Relaxed point defects in MoSe2 (R3m)

Each is one defect in a periodic cell, named by the atoms that it adds and removes. Nearby atoms may have rearranged, and its site needn't be the most stable one. Unless it was free, the lattice is the bulk crystal's, which may come from another functional.

One interstitial Se atom (Mo16Se33), relaxed in r2SCAN+rVV10:
49
Lattice="6.6165 -3.82 -6.5329 0 7.64 -6.5329 6.6165 3.82 6.5329" pbc="T T T"
Se 6.624 4.798 -9.751
Se 4.975 1.034 -8.194
Se 8.257 1.036 -8.195
Se 3.394 3.825 -8.1
Se 9.837 3.827 -8.099
Se 4.976 6.629 -8.031
Se 8.257 6.631 -8.028
Se 6.616 3.787 -7.675
Mo 3.329 1.903 -6.476
Mo 9.905 1.904 -6.476
Mo 3.287 7.635 -6.501
Mo 9.946 7.636 -6.498
Mo 6.617 1.762 -6.368
Mo 6.616 7.619 -6.399
Mo 4.884 4.796 -6.281
Mo 8.348 4.796 -6.278
Se 6.619 -1.878 -5.312
Se 1.585 6.657 -4.948
Se 11.65 6.658 -4.946
Se 4.907 0.838 -4.816
Se 8.327 0.838 -4.816
Se 3.203 3.777 -4.755
Se 10.03 3.777 -4.754
Se 6.615 3.746 -4.664
Se 4.901 6.754 -4.722
Se 8.331 6.754 -4.72
Se 3.38 1.851 -1.712
Se 9.853 1.851 -1.709
Se 6.616 7.601 -1.672
Se 4.89 10.431 -1.724
Se 8.342 10.43 -1.726
Se 6.616 1.825 -1.612
Se 4.939 4.764 -1.622
Se 8.292 4.762 -1.622
Mo 1.758 2.905 -0.136
Mo 11.478 2.904 -0.133
Mo 4.971 2.823 0.005
Mo 8.263 2.823 0.007
Mo 6.617 5.712 0.004
Mo 4.96 8.548 -0.012
Mo 8.274 8.547 -0.014
Se 3.275 1.918 1.639
Se 9.959 1.918 1.641
Se 6.616 1.935 1.712
Se 4.978 4.74 1.666
Se 8.254 4.74 1.666
Se 6.617 7.616 1.654
Se 6.616 5.746 4.744
Mo 6.617 3.728 6.35

One interstitial Se atom (Mo16Se33, charge +2), loosely relaxed in r2SCAN+rVV10:
49
Lattice="6.6165 -3.82 -6.5329 0 7.64 -6.5329 6.6165 3.82 6.5329" pbc="T T T"
Se 7.73 5.055 -9.334
Se 4.942 6.652 -8.164
Se 6.359 3.596 -8.065
Mo 8.233 4.751 -6.57
Mo 6.595 1.77 -6.467
Mo 3.294 1.892 -6.495
Mo 9.917 1.858 -6.484
Mo 4.889 4.782 -6.466
Mo 11.588 4.751 -6.485
Mo 3.289 7.605 -6.519
Mo 6.533 7.638 -6.47
Mo 10.003 7.659 -6.479
Se 6.56 -1.908 -5.047
Se 6.604 3.777 -4.874
Se 9.878 3.808 -4.874
Se 1.628 6.639 -4.883
Se 8.268 6.656 -4.88
Se 4.914 0.898 -4.826
Se 8.275 0.882 -4.822
Se 3.261 3.79 -4.817
Se 4.92 6.671 -4.799
Se 11.606 6.66 -4.824
Se 3.315 1.873 -1.659
Se 9.892 1.91 -1.662
Se 1.654 4.746 -1.651
Se 11.526 4.742 -1.657
Se 4.959 10.456 -1.657
Se 8.267 10.456 -1.66
Se 6.574 1.902 -1.633
Se 4.954 4.75 -1.63
Se 8.245 4.755 -1.612
Se 3.396 7.546 -1.586
Se 6.601 7.605 -1.634
Se 9.872 7.622 -1.622
Se 8.291 -0.699 -1.528
Mo 4.957 2.849 0.018
Mo 8.241 2.825 0.03
Mo 1.668 2.85 -0.035
Mo 11.499 2.868 -0.03
Mo 6.59 5.709 0.042
Mo 8.238 8.555 0.022
Mo 6.604 11.4 -0.033
Se 3.307 1.894 1.643
Se 6.588 1.906 1.711
Se 9.91 1.909 1.7
Se 4.953 4.742 1.706
Se 8.249 4.744 1.686
Se 6.601 7.608 1.708
Se 6.59 5.708 4.856

One interstitial Se atom (Mo16Se33, charge +4), loosely relaxed in r2SCAN+rVV10:
49
Lattice="6.6165 -3.82 -6.5329 0 7.64 -6.5329 6.6165 3.82 6.5329" pbc="T T T"
Mo 6.612 3.817 -13.04
Se 8.273 4.778 -9.28
Se 6.618 -1.91 -8.156
Se 6.366 3.669 -8.177
Mo 8.269 4.778 -6.593
Mo 4.948 -0.952 -6.503
Mo 8.272 -0.953 -6.503
Mo 3.317 1.92 -6.504
Mo 6.663 1.853 -6.511
Mo 9.88 1.852 -6.51
Mo 1.655 4.756 -6.513
Mo 4.93 4.839 -6.513
Mo 11.614 4.839 -6.513
Mo 3.315 7.637 -6.508
Mo 6.551 7.63 -6.506
Mo 9.991 7.63 -6.507
Se 6.59 -1.901 -4.867
Se 6.639 3.834 -4.914
Se 9.902 3.835 -4.914
Se 1.654 6.645 -4.88
Se 8.271 6.654 -4.907
Se 8.271 0.944 -4.806
Se 4.964 0.962 -4.842
Se 3.313 3.822 -4.842
Se 4.956 6.686 -4.806
Se 11.585 6.686 -4.806
Se 4.921 -0.929 -1.671
Se 1.654 4.719 -1.668
Se 1.654 -0.953 -1.628
Se 8.271 -0.652 -1.649
Se 3.307 1.911 -1.624
Se 6.598 1.939 -1.631
Se 9.944 1.939 -1.631
Se 4.973 4.744 -1.632
Se 11.567 4.742 -1.632
Se 8.27 4.778 -1.623
Se 3.553 7.493 -1.639
Se 6.647 7.648 -1.643
Se 9.893 7.647 -1.643
Mo 4.978 2.869 0.03
Mo 8.272 2.863 0.036
Mo 6.607 5.741 0.029
Se 3.337 1.92 1.665
Se 6.624 1.903 1.695
Se 9.918 1.903 1.695
Se 4.962 4.782 1.692
Se 8.27 4.784 1.683
Se 6.613 7.643 1.691
Se 5.004 2.891 4.863

One interstitial Se atom (Mo16Se33, charge +1, atomic moments summing to 0.8 μB), loosely relaxed in r2SCAN+rVV10:
49
Lattice="6.6165 -3.82 -6.5329 0 7.64 -6.5329 6.6165 3.82 6.5329" pbc="T T T"
Se 7.173 5.36 -9.764
Se 8.261 1.005 -8.218
Se 3.335 3.796 -8.126
Se 9.863 3.816 -8.109
Se 4.961 6.646 -8.055
Se 6.546 3.706 -7.919
Se 8.292 6.732 -7.923
Mo 3.31 1.887 -6.481
Mo 9.899 1.889 -6.492
Mo 11.553 4.745 -6.492
Mo 3.27 7.616 -6.508
Mo 6.603 1.774 -6.416
Mo 8.271 4.73 -6.365
Mo 4.912 4.751 -6.38
Mo 6.577 7.639 -6.385
Mo 10 7.653 -6.424
Se 6.615 -1.931 -5.363
Se 1.61 6.634 -4.905
Se 8.305 0.839 -4.842
Se 4.913 0.872 -4.814
Se 3.238 3.775 -4.79
Se 9.948 3.766 -4.781
Se 4.89 6.69 -4.758
Se 11.661 6.655 -4.845
Se 6.589 3.729 -4.74
Se 8.299 6.693 -4.745
Se 3.381 1.845 -1.721
Se 9.855 1.853 -1.662
Se 11.557 4.805 -1.659
Se 4.89 10.426 -1.681
Se 8.322 10.412 -1.717
Se 6.62 1.836 -1.61
Se 8.264 4.74 -1.606
Se 4.944 4.761 -1.631
Se 6.585 7.604 -1.633
Mo 1.77 2.891 -0.145
Mo 11.44 2.904 -0.077
Mo 6.619 11.301 -0.136
Mo 4.979 2.826 -0.002
Mo 8.25 2.811 0.044
Mo 6.598 5.704 0.023
Mo 8.264 8.547 0.007
Se 3.3 1.913 1.616
Se 6.59 1.931 1.74
Se 9.936 1.926 1.713
Se 4.955 4.736 1.672
Se 8.243 4.744 1.685
Se 6.607 7.605 1.681
Se 6.589 5.709 4.796

One interstitial Se atom (Mo16Se33, charge +3, atomic moments summing to 0.9 μB), loosely relaxed in r2SCAN+rVV10:
49
Lattice="6.6165 -3.82 -6.5329 0 7.64 -6.5329 6.6165 3.82 6.5329" pbc="T T T"
Se 8.098 4.857 -9.335
Se 6.351 3.632 -8.145
Mo 8.236 4.754 -6.6
Mo 8.241 -0.973 -6.517
Mo 6.603 1.813 -6.497
Mo 9.898 1.829 -6.472
Mo 4.894 4.806 -6.503
Mo 11.599 4.778 -6.477
Mo 3.283 7.613 -6.511
Mo 6.519 7.616 -6.503
Mo 9.968 7.63 -6.504
Mo 13.197 7.612 -6.52
Se 6.53 -1.903 -4.921
Se 6.605 3.803 -4.908
Se 9.87 3.811 -4.887
Se 1.623 6.638 -4.875
Se 8.246 6.639 -4.909
Se 4.919 0.926 -4.84
Se 8.239 0.907 -4.807
Se 3.28 3.799 -4.834
Se 4.925 6.666 -4.809
Se 11.565 6.671 -4.809
Se 4.9 -0.963 -1.666
Se 9.898 1.916 -1.653
Se 4.969 10.475 -1.65
Se 8.257 -0.684 -1.618
Se 3.282 1.891 -1.628
Se 6.561 1.915 -1.635
Se 13.2 1.89 -1.641
Se 1.644 4.719 -1.642
Se 4.95 4.736 -1.621
Se 11.525 4.735 -1.65
Se 8.234 4.761 -1.618
Se 3.478 7.489 -1.576
Se 6.608 7.615 -1.627
Se 9.858 7.63 -1.635
Se 8.24 10.478 -1.63
Mo 8.237 2.834 0.027
Mo 4.95 2.852 0.031
Mo 11.512 2.86 -0.003
Mo 6.583 5.713 0.049
Mo 9.903 5.718 0.029
Mo 8.236 8.555 0.03
Se 3.302 1.898 1.659
Se 6.593 1.883 1.695
Se 9.89 1.892 1.689
Se 4.95 4.741 1.72
Se 8.25 4.749 1.686
Se 6.6 7.613 1.718

One interstitial Se atom (Mo32Se65, charge -2), relaxed in r2SCAN+rVV10:
97
Lattice="-13.2329 0 0 -6.6165 -11.46 0 -6.6165 -3.82 13.0658" pbc="T T T"
Mo -16.551 -11.452 0.115
Mo -19.837 -11.449 0.116
Mo -18.197 -8.6 0.114
Mo -14.889 -8.592 0.114
Mo -11.58 -8.592 0.122
Mo -8.271 -8.591 0.114
Mo -13.233 -5.726 0.123
Mo -9.926 -5.726 0.123
Mo -11.579 -2.86 0.116
Mo -13.241 -11.434 0.192
Mo -9.918 -11.433 0.192
Mo -16.528 -5.746 0.195
Mo -6.634 -5.747 0.196
Mo -14.861 -2.865 0.196
Mo -8.298 -2.866 0.197
Mo -4.963 -2.86 0.28
Se -16.545 -9.548 1.765
Se -13.243 -9.514 1.797
Se -9.917 -9.514 1.797
Se -6.614 -9.547 1.767
Se -14.864 -6.706 1.798
Se -11.579 -6.682 1.768
Se -8.296 -6.707 1.798
Se -4.964 -6.72 1.812
Se -13.2 -3.825 1.8
Se -9.96 -3.825 1.8
Se -11.579 -0.947 1.769
Se -8.303 -0.932 1.812
Se -1.622 -0.93 1.81
Se -6.655 -3.838 1.877
Se -3.27 -3.838 1.877
Se -4.963 -0.906 1.876
Se -11.578 -8.602 4.742
Se -13.252 -5.703 4.743
Se -9.902 -5.702 4.745
Se -13.276 -11.459 4.79
Se -9.881 -11.458 4.792
Se -14.929 -8.602 4.808
Se -8.226 -8.601 4.806
Se -16.574 -5.749 4.797
Se -6.582 -5.748 4.799
Se -4.962 -2.853 4.824
Se -14.876 -2.807 4.793
Se -11.577 -2.8 4.804
Se -8.28 -2.806 4.793
Se -19.83 -11.43 4.855
Se -16.559 -11.43 4.853
Se -18.195 -8.599 4.859
Mo -11.58 -10.539 6.375
Mo -13.24 -7.628 6.387
Mo -9.915 -7.63 6.385
Mo -14.93 -4.736 6.378
Mo -11.579 -4.748 6.385
Mo -8.225 -4.733 6.38
Mo -19.847 -13.348 6.488
Mo -16.542 -13.346 6.488
Mo -13.241 -13.348 6.462
Mo -18.194 -10.488 6.53
Mo -14.89 -10.49 6.49
Mo -8.267 -10.488 6.49
Mo -16.544 -7.63 6.495
Mo -6.613 -7.63 6.496
Mo -4.961 -4.772 6.466
Mo -3.299 -1.889 6.462
Se -11.576 -8.617 8.009
Se -13.263 -5.692 8.01
Se -9.892 -5.693 8.008
Se -13.21 -11.442 8.12
Se -9.948 -11.441 8.119
Se -14.847 -8.559 8.124
Se -8.31 -8.558 8.125
Se -16.525 -5.698 8.124
Se -6.629 -5.698 8.125
Se -14.893 -2.87 8.117
Se -11.578 -2.89 8.121
Se -8.263 -2.866 8.119
Se -4.962 -2.849 8.117
Se -19.863 -11.453 8.171
Se -16.526 -11.453 8.172
Se -18.195 -8.565 8.178
Se -11.583 -6.689 9.777
Se -23.156 -13.366 11.512
Se -19.848 -13.382 11.535
Se -16.545 -13.38 11.535
Se -13.235 -13.365 11.511
Se -21.516 -10.491 11.538
Se -18.196 -10.502 11.528
Se -14.878 -10.491 11.536
Se -19.863 -7.632 11.537
Se -16.528 -7.632 11.536
Se -18.194 -4.774 11.511
Se -11.58 -10.478 11.563
Se -14.868 -4.784 11.564
Se -8.286 -4.781 11.564
Se -13.246 -7.643 11.681
Se -9.912 -7.642 11.678
Se -11.578 -4.761 11.672
